RaPtBr6 (R-3m)

RaPtBr6 was derived from RaPdCl6 (R-3m; itself a constructed crystal) by replacing Cl by Br, then replacing Pd by Pt.

Method
The geometry is from r2SCAN (our DFT code, 540 eV cutoff) under symmetry constraints. Values from the hybrid HSE06 (our DFT code) and PBEsol (our DFT code) follow a separate relaxation.

Computing times, on virtual CPUs of a shared AMD EPYC server
Method | k-points | One run
r2SCAN (our DFT code) | 7×7×7 | 88 s on 1 CPU
r2SCAN (VASP) | 7×7×7 | not given
PBEsol (our DFT code) | 7×7×7 | 60 s on 1 CPU
SCAN (VASP) | 7×7×7 | not given
PBE0-1/3 (VASP) | 3×3×3 | not given
HSE06 (our DFT code) | 7×7×7 | 42 s on 16 CPUs
One run is the wall time to compute the 8-atom cell from scratch, at fixed geometry with those k-points, plus any analysis of its bands, orbitals and charges, which differs between methods. Semilocal runs correct the energies, forces and stresses of PBE0-1/3 (VASP) for a coarse k-mesh, and a single run's time leaves them out.

Spin-orbit coupling is left out of the properties listed below, though the crystal holds Pt and Ra. The formation energy's elemental references include the Br2 molecule.

Structure
data_RaPtBr6
_symmetry_space_group_name_H-M 'R-3m'
_symmetry_Int_Tables_number 166
_cell_length_a 10.243
_cell_length_b 10.243
_cell_length_c 8.492
_cell_angle_alpha 90
_cell_angle_beta 90
_cell_angle_gamma 120
loop_
_atom_site_label
_atom_site_fract_x
_atom_site_fract_y
_atom_site_fract_z
Br1 0.4391 0.2195 0.005
Pt1 0 0 0.5
Ra1 0 0 0

Pt has 6 Br at 2.49 Å.

Properties
Property | r2SCAN | HSE06 | PBEsol
Band gap (eV) | 1.07 | 2.05 | 0.70
Formation energy (eV/atom) | −1.282 | −1.165 | −1.142
Volume per atom (Å³) | 32.15 | 34.03 | 30.45
Bulk modulus (GPa) | n/a | 10 | 20
Harmonic-mean hole mass (m_e) | 1.32 | 1.52 | 1.21
Shear modulus (GPa) | n/a | 5 | 9

In r2SCAN the gap is direct; the valence edge is mainly Br p; the conduction edge is mainly Br p and Pt d. PBE0-1/3 typically makes a semiconductor's gap 1.1 eV too wide. The hybrid PBE0-1/3 in the program VASP disagrees on the band gap, giving 3.34 eV.

Stability
At 0 K, r2SCAN finds it unstable, with imaginary vibration at the zone centre (down to 31i cm⁻¹).